Relaxed structures from a DFT study of As on C's site next to N on C's site in C (Fd-3m)

They can include metastable forms and reference structures, such as a clean host or a free molecule. Learned potentials proposed many of the starting structures, and made any amorphous part.

A periodic cell (AsC254N, charge +2), relaxed in r2SCAN:
256
Lattice="-7.1195 7.1195 7.1195 7.1195 -7.1195 7.1195 7.1195 7.1195 -7.1195" pbc="T T T"
C 6.228 6.228 -6.225
C 7.115 5.341 -5.337
C 5.339 7.119 -5.336
C 6.225 4.45 -4.449
C 4.449 6.229 -4.449
C 7.111 3.562 -3.556
C 5.337 5.339 -3.559
C 2.674 2.669 -2.668
C 6.225 2.67 -2.668
C 4.449 4.446 -2.672
C 7.994 4.455 -2.662
C 6.226 6.231 -2.67
C 4.449 8.008 -2.673
C 9.741 2.679 -2.622
C 3.561 1.78 -1.779
C 7.113 1.782 -1.776
C 10.678 1.786 -1.764
C 1.785 3.557 -1.777
C 5.337 3.559 -1.779
C 3.559 5.331 -1.787
C 7.111 5.343 -1.775
C 5.337 7.116 -1.785
C 3.557 8.896 -1.787
C 8.867 3.564 -1.747
C 2.672 0.891 -0.888
C 6.227 0.893 -0.891
C 9.787 0.884 -0.883
C 0.902 2.67 -0.876
C 4.449 2.669 -0.889
C 7.993 2.671 -0.874
C 2.67 4.445 -0.891
C 6.226 4.448 -0.886
C 4.447 6.214 -0.905
C 2.663 8.002 -0.904
C 0.003 -0.004 0.008
C 3.561 0.004 -0.001
C 7.123 0.007 -0.003
C 10.681 -0.002 0.006
C 1.785 1.778 0.007
C 5.338 1.781 0.001
C 8.897 1.783 0.005
C 0.001 3.557 0.006
C 3.559 3.557 0.001
C 7.11 3.559 0.009
C 1.775 5.331 -0.003
C 5.335 5.335 -0.001
C 3.554 7.087 -0.031
C 1.752 8.893 -0.027
C 4.44 7.962 0.843
C 2.627 9.78 0.849
C 2.667 -0.885 0.889
C 6.236 -0.876 0.885
C 9.792 -0.889 0.892
C 0.891 0.891 0.894
C 4.449 0.893 0.89
C 8.011 0.893 0.892
C 11.569 0.889 0.895
C -0.89 2.669 0.896
C 2.672 2.669 0.893
C 6.225 2.67 0.894
C 9.788 2.67 0.895
C 0.887 4.445 0.892
C 4.449 4.445 0.89
C 8.007 4.448 0.895
C 2.662 6.213 0.884
C 6.234 6.223 0.889
C 0.874 8.002 0.885
C 0.883 11.571 0.889
C 3.434 8.756 1.656
C 3.56 -1.765 1.782
C 10.681 -1.78 1.781
C 7.151 -1.749 1.776
C 1.777 0.004 1.783
C 5.342 0.007 1.778
C 8.907 0.008 1.781
C -0.001 1.78 1.783
C 3.56 1.781 1.781
C 7.119 1.782 1.781
C 10.68 1.781 1.783
C -1.782 3.558 1.783
C 1.779 3.557 1.781
C 5.337 3.557 1.782
C 8.898 3.559 1.783
C -0.009 5.331 1.781
C 3.555 5.33 1.777
C 7.121 5.334 1.783
C 1.748 7.087 1.776
C 5.332 7.104 1.781
C -0.009 8.896 1.778
C -1.782 10.678 1.781
C 1.764 10.678 1.782
C 9.793 -2.67 2.67
C 2.627 -2.629 2.679
C 6.276 -2.622 2.661
C 0.876 -0.877 2.672
C 4.449 -0.878 2.671
C 8.024 -0.875 2.669
C -0.894 0.892 2.671
C 2.668 0.893 2.671
C 6.23 0.893 2.67
C 9.792 0.893 2.67
C -2.671 2.67 2.671
C 0.889 2.669 2.671
C 4.449 2.669 2.671
C 8.009 2.669 2.671
C -0.894 4.446 2.67
C 2.669 4.445 2.67
C 6.23 4.445 2.671
C -2.67 6.229 2.671
C 0.874 6.214 2.669
C 4.449 6.215 2.671
C -0.894 8.008 2.67
C 2.621 7.962 2.661
C -2.67 9.789 2.671
C 0.877 9.789 2.671
C 1.752 -1.753 3.567
C 5.34 -1.762 3.562
C 8.903 -1.779 3.557
C -0.008 0.006 3.561
C 3.557 0.007 3.563
C 7.121 0.005 3.559
C 10.679 -0.001 3.558
C -1.782 1.781 3.559
C 1.779 1.781 3.56
C 5.338 1.781 3.56
C 8.899 1.78 3.559
C -3.56 3.559 3.559
C 0 3.559 3.558
C 3.56 3.557 3.559
C 7.119 3.557 3.561
C -1.781 5.339 3.559
C 1.778 5.335 3.557
C 5.341 5.33 3.563
C -3.558 7.119 3.561
C -0.006 7.116 3.558
C 3.559 7.104 3.554
C -1.782 8.9 3.56
C 1.761 8.898 3.562
C -3.558 10.678 3.559
C 3.434 -3.435 3.703
C 9.789 -0.893 4.447
C 0.888 0.893 4.449
C 8.007 0.891 4.447
C -0.89 2.67 4.447
C 2.673 2.67 4.447
C 6.226 2.669 4.448
C 9.788 2.669 4.447
C -2.67 4.45 4.447
C 0.892 4.448 4.447
C 8.01 4.446 4.449
C -4.447 6.228 4.449
C -0.892 6.231 4.447
C -2.67 8.012 4.448
C 6.28 -4.447 4.502
C 8.015 -2.669 4.456
C 4.44 -2.622 4.498
C 2.663 -0.876 4.458
C 6.231 -0.883 4.453
C 4.449 0.893 4.452
C 4.449 4.445 4.451
C 2.667 6.223 4.456
C 6.233 6.215 4.455
C 0.882 8.007 4.453
C 4.446 7.957 4.502
C 7.118 -1.78 5.34
C 1.775 0.007 5.345
C 5.337 0.005 5.343
C 8.895 -0.005 5.333
C 0.002 1.782 5.335
C 3.559 1.782 5.341
C 7.112 1.779 5.334
C -1.778 3.562 5.333
C 1.788 3.559 5.332
C 5.339 3.557 5.341
C 8.897 3.557 5.336
C -3.558 5.341 5.336
C 0.003 5.343 5.333
C 3.561 5.334 5.342
C 7.123 5.332 5.344
C -5.333 7.115 5.345
C -1.78 7.126 5.334
C 1.779 7.119 5.34
C 7.144 -5.348 5.366
C 5.332 -3.56 5.355
C 3.554 -1.749 5.373
C 5.346 7.094 5.366
C 6.233 -6.234 6.245
C 4.449 -4.45 6.245
C 2.662 -2.663 6.246
C 6.234 -2.669 6.237
C 0.887 -0.889 6.232
C 4.447 -0.875 6.246
C 8.007 -0.892 6.229
C -0.888 0.887 6.223
C 2.67 0.893 6.233
C 6.226 0.891 6.229
C -2.67 2.669 6.218
C 0.905 2.671 6.215
C 4.449 2.669 6.231
C 7.995 2.668 6.217
C 2.673 4.448 6.229
C 6.228 4.446 6.232
C -4.452 4.451 6.225
C -0.884 4.455 6.216
C -6.228 6.227 6.232
C -2.669 6.242 6.217
C 0.891 6.231 6.229
C 4.448 6.216 6.243
C 5.341 -5.342 7.13
C 3.555 -3.557 7.129
C 1.775 -1.776 7.129
C 5.335 -1.779 7.125
C -0.001 0 7.12
C 3.559 0.008 7.129
C 7.111 -0.005 7.117
C -1.78 1.779 7.102
C 1.784 1.783 7.119
C 5.337 1.78 7.121
C -3.56 3.558 7.105
C 0.031 3.564 7.089
C 3.562 3.559 7.12
C 7.115 3.557 7.119
C -5.339 5.338 7.121
C 1.788 5.343 7.116
C 5.34 5.333 7.126
C -1.774 5.367 7.093
C 4.449 -2.67 8.015
C 2.67 -0.889 8.014
C 6.226 -0.893 8.011
C 0.895 0.884 8.009
C 4.449 0.893 8.014
C -0.844 2.679 7.962
C 2.673 2.67 8.01
C 6.225 2.669 8.01
C 4.449 4.447 8.013
C -2.662 4.491 7.969
C 0.905 4.456 8.003
C -1.638 3.684 8.775
C 3.559 -1.78 8.903
C 1.785 -0.002 8.903
C 5.337 -0.001 8.901
C 0.014 1.786 8.9
C 3.561 1.781 8.901
C 1.788 3.563 8.897
C 2.671 -2.673 9.791
C 0.902 -0.903 9.79
C -0.839 0.838 9.787
C 2.674 0.889 9.79
As -2.689 2.687 9.772
C 0.903 2.669 9.79
C 1.785 -1.786 10.681
C 0.025 -0.026 10.688
C 1.788 1.777 10.682
C 0.014 3.559 10.674
N -1.666 1.664 10.795
C 0.904 0.885 11.574

A periodic cell (AsC254N, charge +1, net moment 1 μB), relaxed in r2SCAN:
256
Lattice="-7.1195 7.1195 7.1195 7.1195 -7.1195 7.1195 7.1195 7.1195 -7.1195" pbc="T T T"
C 7.116 5.341 -5.339
C 5.34 7.12 -5.341
C 6.226 4.45 -4.45
C 4.451 6.23 -4.451
C 6.227 8.011 -4.45
C 7.998 6.239 -4.448
C 7.113 3.56 -3.558
C 5.338 5.339 -3.562
C 3.566 7.124 -3.562
C 7.113 7.124 -3.56
C 2.671 2.671 -2.668
C 4.449 4.445 -2.674
C 7.998 4.452 -2.664
C 2.68 6.237 -2.674
C 6.227 6.229 -2.672
C 4.452 8.01 -2.674
C 9.75 2.675 -2.625
C 3.559 1.779 -1.78
C 7.114 1.779 -1.778
C 1.791 3.566 -1.775
C 5.338 3.555 -1.783
C 8.873 3.561 -1.75
C 3.563 5.333 -1.788
C 7.113 5.339 -1.778
C 5.338 7.116 -1.785
C 3.558 8.897 -1.786
C 2.668 0.891 -0.889
C 6.228 0.891 -0.892
C 0.91 2.673 -0.868
C 4.448 2.666 -0.891
C 7.997 2.668 -0.877
C 2.674 4.447 -0.89
C 6.226 4.44 -0.894
C 0.891 6.236 -0.888
C 4.449 6.212 -0.907
C 8.007 6.229 -0.888
C 2.664 8.004 -0.904
C 6.23 8.005 -0.895
C 4.449 9.787 -0.898
C 3.559 0.002 -0.002
C 7.123 0.006 -0.004
C 1.789 1.781 0.011
C 5.338 1.779 -0.001
C 8.902 1.78 -0.001
C 0.003 3.566 0.013
C 3.56 3.553 -0.001
C 7.112 3.555 0.005
C 1.776 5.333 -0.002
C 5.337 5.321 -0.012
C 8.895 5.341 0.008
C 3.554 7.088 -0.031
C 7.115 7.113 -0.001
C 1.751 8.895 -0.027
C 5.338 8.895 -0.014
C 3.56 10.675 -0.01
C 1.779 12.458 0.001
C 4.438 7.958 0.843
C 2.627 9.774 0.848
C 2.668 -0.888 0.89
C 6.237 -0.875 0.886
C 9.793 -0.888 0.89
C 13.347 -0.89 0.888
C 0.889 0.891 0.89
C 4.449 0.891 0.889
C 8.014 0.893 0.888
C 11.571 0.89 0.889
C -0.89 2.671 0.893
C 2.673 2.666 0.895
C 6.226 2.666 0.892
C 9.792 2.669 0.89
C 0.888 4.447 0.896
C 4.448 4.436 0.885
C 8.008 4.443 0.892
C -0.896 6.237 0.902
C 2.662 6.212 0.883
C 6.228 6.2 0.871
C 0.874 8.004 0.886
C 0.886 11.57 0.89
C 5.335 7.061 1.748
C 3.434 8.773 1.656
C 3.563 -1.769 1.785
C 10.682 -1.78 1.78
C 7.151 -1.744 1.778
C 1.777 0.002 1.781
C 5.342 0.007 1.778
C 8.91 0.01 1.778
C -0.002 1.779 1.78
C 3.56 1.779 1.782
C 7.121 1.78 1.778
C 10.682 1.782 1.779
C -1.782 3.559 1.782
C 1.778 3.553 1.782
C 5.337 3.551 1.78
C 8.901 3.557 1.78
C -0.01 5.333 1.784
C 3.551 5.318 1.773
C 7.12 5.325 1.778
C -1.784 7.124 1.787
C 1.747 7.088 1.776
C -0.008 8.897 1.78
C -1.782 10.677 1.782
C 1.769 10.675 1.782
C 9.793 -2.666 2.671
C 2.64 -2.638 2.682
C 6.284 -2.613 2.668
C 4.451 -0.878 2.673
C 8.029 -0.869 2.668
C 2.667 0.891 2.671
C 6.231 0.894 2.669
C 9.795 0.895 2.668
C -2.67 2.67 2.669
C 0.887 2.666 2.67
C 4.449 2.665 2.67
C 8.011 2.668 2.669
C -0.896 4.445 2.671
C 2.663 4.436 2.669
C 6.229 4.438 2.668
C 9.791 4.446 2.671
C -2.673 6.23 2.673
C 0.871 6.212 2.67
C 4.439 6.192 2.66
C 8.018 6.211 2.67
C 6.236 7.901 2.651
C -0.896 8.01 2.674
C 2.621 7.958 2.659
C -2.672 9.789 2.672
C 0.88 9.787 2.671
C 7.153 -3.518 3.579
C 1.758 -1.758 3.566
C 5.343 -1.756 3.565
C 8.919 -1.76 3.56
C 3.556 0.007 3.563
C 7.124 0.009 3.559
C -1.781 1.78 3.558
C 1.777 1.779 3.56
C 5.338 1.78 3.56
C 8.901 1.781 3.558
C -3.559 3.558 3.559
C -0.005 3.555 3.559
C 3.558 3.551 3.559
C 7.119 3.554 3.559
C -1.783 5.339 3.56
C 1.766 5.321 3.559
C 5.337 5.319 3.559
C 8.903 5.33 3.56
C -3.563 7.12 3.561
C -0.007 7.116 3.56
C 3.527 7.061 3.557
C 7.135 7.083 3.561
N 5.333 8.571 3.555
C -1.783 8.9 3.561
C 1.764 8.895 3.56
C -3.559 10.678 3.559
C 3.454 -3.443 3.706
C 0.886 0.891 4.449
C 8.009 0.894 4.447
C -0.892 2.668 4.447
C 2.67 2.666 4.448
C 6.226 2.667 4.447
C 9.789 2.669 4.447
C -2.672 4.45 4.448
C 0.884 4.44 4.447
C 8.01 4.443 4.449
C -0.894 6.229 4.449
C 2.649 6.2 4.449
C -2.672 8.011 4.449
C -0.894 9.787 4.449
C 4.446 -2.613 4.506
C 8.042 -2.635 4.454
C 2.664 -0.875 4.459
C 6.234 -0.875 4.456
C 4.447 0.894 4.453
C 4.447 4.438 4.451
C 6.232 6.205 4.453
C 4.429 7.901 4.458
C 0.883 8.005 4.452
C 6.382 -4.261 4.604
C 7.126 -1.762 5.348
C 1.774 0.006 5.344
C 5.337 0.009 5.345
C 8.899 0.002 5.333
C 0 1.779 5.336
C 3.557 1.78 5.343
C 7.112 1.781 5.334
C -1.78 3.56 5.335
C 1.783 3.555 5.334
C 5.337 3.554 5.341
C 8.897 3.556 5.337
C -3.561 5.341 5.337
C 0 5.339 5.335
C 3.556 5.325 5.341
C 7.121 5.328 5.343
C -1.782 7.124 5.335
C 1.777 7.113 5.337
C 3.572 8.896 5.336
C 7.133 -5.311 5.355
C 5.357 -3.518 5.375
C 3.556 -1.744 5.373
C 5.339 7.083 5.357
C 6.226 -6.222 6.225
C 4.462 -4.446 6.23
C 2.665 -2.663 6.244
C 2.666 0.893 6.236
C 6.225 0.894 6.231
C 0.901 2.668 6.219
C 4.447 2.668 6.233
C 7.995 2.667 6.217
C 2.67 4.443 6.23
C 6.228 4.443 6.232
C -4.452 4.45 6.227
C -0.886 4.452 6.22
C -2.67 6.239 6.22
C 0.89 6.229 6.229
C 4.449 6.211 6.24
C 8.007 6.229 6.229
C 2.675 8.002 6.227
C 6.232 -2.635 6.264
C 4.447 -0.869 6.251
C 7.118 -7.117 7.116
C 5.341 -5.339 7.12
C 3.561 -3.558 7.122
C 5.338 -1.76 7.141
C 3.557 0.01 7.131
C 7.112 0.002 7.121
C 1.777 1.78 7.124
C 5.336 1.781 7.123
C 0.028 3.561 7.095
C 3.558 3.557 7.122
C 7.115 3.556 7.119
C 1.786 5.341 7.117
C 5.338 5.33 7.125
C -1.775 5.361 7.099
C 3.563 7.115 7.121
C 4.45 -2.666 8.015
C 2.668 -0.888 8.015
C 0.886 0.882 8.016
C 4.446 0.895 8.017
C -0.847 2.675 7.972
C 2.668 2.669 8.014
C 6.225 2.669 8.011
C 4.449 4.446 8.013
C -2.659 4.481 7.982
C 0.903 4.456 8.006
C -1.635 3.676 8.795
C 3.558 -1.78 8.903
C 1.779 -0.004 8.905
C -0.005 1.776 8.913
C 3.557 1.782 8.904
C 1.781 3.562 8.902
C 2.667 0.89 9.793
As -2.647 2.646 9.814
C 0.889 2.673 9.803
C 1.779 1.781 10.683
C 2.667 -0.89 11.569
C 0.883 0.897 11.567
C 1.775 0.002 12.459

A periodic cell (AsC254N), relaxed in r2SCAN:
256
Lattice="-7.1195 7.1195 7.1195 7.1195 -7.1195 7.1195 7.1195 7.1195 -7.1195" pbc="T T T"
C 7.119 5.341 -5.34
C 4.453 6.231 -4.451
C 6.227 8.01 -4.453
C 6.229 4.449 -4.449
C 7.118 3.559 -3.558
C 5.34 5.339 -3.561
C 3.57 7.127 -3.56
C 7.113 7.123 -3.561
C 4.449 4.446 -2.674
C 8.003 4.452 -2.665
C 2.685 6.244 -2.672
C 6.228 6.228 -2.671
C 4.455 8.011 -2.671
C 2.676 9.787 -2.667
C 9.76 2.678 -2.626
C 5.338 3.551 -1.788
C 8.879 3.56 -1.751
C 3.562 5.336 -1.787
C 7.115 5.337 -1.78
C 1.786 7.127 -1.779
C 5.34 7.115 -1.782
C 3.564 8.897 -1.778
C 1.785 10.672 -1.776
C 4.444 2.664 -0.896
C 8.001 2.667 -0.88
C 2.669 4.447 -0.893
C 6.226 4.432 -0.901
C 0.894 6.243 -0.885
C 4.45 6.212 -0.902
C 8.007 6.228 -0.889
C 2.673 8.006 -0.892
C 6.23 8.004 -0.89
C 0.89 9.785 -0.889
C 7.123 0.01 -0.007
C 1.766 1.782 -0.013
C 5.336 1.778 -0.005
C 8.907 1.779 -0.005
C 3.554 3.549 -0.008
C 7.115 3.549 0.001
C 1.777 5.336 -0.002
C 5.338 5.307 -0.023
C 8.896 5.34 0.008
C -0.001 7.127 0.008
C 3.561 7.096 -0.016
C 7.115 7.107 -0.002
C 1.774 8.897 -0.004
C 5.343 8.894 -0.002
C 0.003 10.672 0.007
C 2.669 -0.889 0.89
C 6.239 -0.866 0.881
C 9.795 -0.888 0.89
C 0.882 0.891 0.879
C 4.445 0.892 0.885
C 8.018 0.894 0.885
C 11.572 0.891 0.884
C 2.66 2.664 0.881
C 6.227 2.663 0.888
C 9.796 2.669 0.887
C 0.885 4.447 0.89
C 4.444 4.426 0.879
C 8.011 4.436 0.89
C -0.894 6.244 0.906
C 2.666 6.213 0.887
C 6.228 6.175 0.854
C 0.887 8.006 0.895
C 4.45 7.967 0.868
C -0.889 9.787 0.897
C 2.666 9.773 0.887
C 0.894 11.567 0.895
C 5.344 7.019 1.722
C 3.509 8.815 1.73
C 3.567 -1.771 1.788
C 10.683 -1.781 1.781
C 7.157 -1.724 1.771
C 1.774 0.002 1.776
C 5.341 0.012 1.776
C 8.915 0.015 1.778
C 12.46 0 1.776
C -0.005 1.778 1.774
C 3.553 1.778 1.774
C 7.123 1.78 1.777
C 10.686 1.782 1.777
C 1.771 3.549 1.776
C 5.336 3.545 1.776
C 8.905 3.552 1.778
C -0.009 5.336 1.784
C 3.548 5.303 1.769
C 7.123 5.31 1.772
C -1.782 7.127 1.792
C 1.763 7.096 1.783
C 0 8.897 1.786
C -1.781 10.675 1.786
C 1.786 10.674 1.791
C 6.232 7.817 2.645
C 9.793 -2.662 2.673
C 2.656 -2.644 2.689
C 6.3 -2.58 2.65
C 0.881 -0.881 2.67
C 4.451 -0.871 2.673
C 8.035 -0.857 2.667
C 2.663 0.892 2.667
C 6.232 0.897 2.668
C 9.801 0.898 2.668
C -2.666 2.669 2.669
C 0.882 2.664 2.666
C 4.445 2.662 2.666
C 8.015 2.665 2.669
C -0.896 4.446 2.67
C 2.657 4.426 2.666
C 6.23 4.427 2.667
C 9.797 4.44 2.672
C -2.673 6.231 2.675
C 0.876 6.212 2.671
C 4.431 6.165 2.653
C 8.028 6.19 2.669
C -0.892 8.011 2.677
C 2.647 7.967 2.672
C -2.672 9.789 2.675
C 0.891 9.787 2.675
N 5.287 8.321 3.508
C 10.677 -3.56 3.56
C 7.157 -3.468 3.575
C 1.764 -1.758 3.566
C 5.343 -1.739 3.564
C 8.925 -1.748 3.562
C 3.554 0.012 3.562
C 7.127 0.016 3.56
C -1.779 1.779 3.559
C 1.774 1.778 3.558
C 5.338 1.78 3.559
C 8.906 1.782 3.56
C 3.554 3.545 3.558
C 7.123 3.548 3.56
C -3.555 3.555 3.56
C -0.009 3.551 3.559
C -1.783 5.339 3.561
C 1.756 5.307 3.56
C 5.335 5.303 3.557
C 8.91 5.319 3.56
C 3.501 7.019 3.566
C 7.147 7.046 3.551
C -0.004 7.115 3.561
C -1.782 8.899 3.562
C 1.776 8.894 3.564
C 3.463 -3.437 3.711
C 9.783 -4.447 4.449
C 8.046 -2.617 4.449
C 0.883 0.892 4.45
C -0.894 2.666 4.449
C 2.667 2.663 4.448
C 0.877 4.432 4.447
C -0.893 6.228 4.449
C 2.632 6.175 4.45
C -2.674 8.01 4.448
C -0.892 9.786 4.447
C 6.252 -4.208 4.474
C 4.428 -2.58 4.522
C 2.66 -0.866 4.461
C 6.236 -0.865 4.457
C 4.447 0.897 4.454
C 8.015 0.897 4.451
C 6.229 2.664 4.451
C -2.671 4.449 4.451
C 4.445 4.427 4.451
C 8.016 4.434 4.453
C 6.235 6.18 4.456
C 4.423 7.817 4.454
C 0.888 8.004 4.452
C 8.899 -3.548 5.335
C 1.771 0.01 5.344
C 5.339 0.016 5.349
C -0.002 1.778 5.339
C 3.555 1.78 5.345
C 7.12 1.781 5.342
C 1.78 3.549 5.336
C 5.339 3.548 5.344
C -1.779 3.559 5.34
C -3.562 5.341 5.341
C -0.001 5.337 5.337
C 3.55 5.31 5.344
C 7.123 5.315 5.345
C -1.783 7.123 5.335
C 1.777 7.107 5.336
C -3.567 8.898 5.336
C -0.002 8.898 5.339
C 3.582 8.891 5.329
C 5.354 -3.468 5.379
C 3.549 -1.724 5.379
C 7.129 -1.749 5.35
C 5.329 7.046 5.369
C 4.467 -4.434 6.222
C 7.991 -4.44 6.212
C 2.665 -2.658 6.245
C 2.664 0.894 6.24
C 6.23 0.897 6.236
C -2.666 2.667 6.232
C 0.898 2.667 6.222
C 4.447 2.665 6.236
C -4.446 4.447 6.235
C 2.668 4.436 6.232
C 6.231 4.434 6.238
C -0.886 4.452 6.224
C -2.671 6.238 6.222
C 0.89 6.228 6.229
C 4.447 6.19 6.249
C 8.005 6.227 6.226
C -4.462 8.01 6.223
C -0.891 8.012 6.224
C 2.682 7.999 6.222
C 6.207 8.016 6.202
C 6.228 -2.617 6.267
C 4.445 -0.857 6.257
C 5.338 -5.335 7.109
C 3.564 -3.554 7.119
C 7.113 -3.548 7.12
C 5.34 -1.748 7.146
C 3.557 0.015 7.136
C 1.774 1.779 7.128
C 5.339 1.782 7.128
C -3.55 3.555 7.127
C 0.028 3.56 7.1
C 3.557 3.552 7.127
C -5.339 5.338 7.122
C 1.787 5.34 7.117
C 5.338 5.319 7.132
C -1.775 5.361 7.105
C -3.565 7.122 7.115
C 3.565 7.11 7.12
C 7.112 7.124 7.104
C 6.227 -4.447 8.004
C 4.451 -2.662 8.015
C 2.668 -0.888 8.017
C 0.881 0.88 8.023
C 4.446 0.898 8.022
C -0.848 2.678 7.982
C 2.665 2.669 8.018
C 4.45 4.44 8.018
C -2.652 4.475 7.997
C 0.904 4.462 8.006
C 6.227 6.228 8.005
C -1.63 3.683 8.805
C 5.338 -3.56 8.899
C 3.56 -1.781 8.905
C 1.779 -0.009 8.906
C -0.012 1.772 8.923
C 3.555 1.782 8.908
C 1.778 3.565 8.905
C 2.663 0.891 9.793
C 0.881 2.685 9.808
As -2.454 2.651 10.007
C 3.554 0 10.682
C 1.768 1.784 10.679
C 0.861 0.897 11.548
C 2.663 -0.891 11.568
C -0.054 1.824 12.406
C 1.763 0.004 12.453
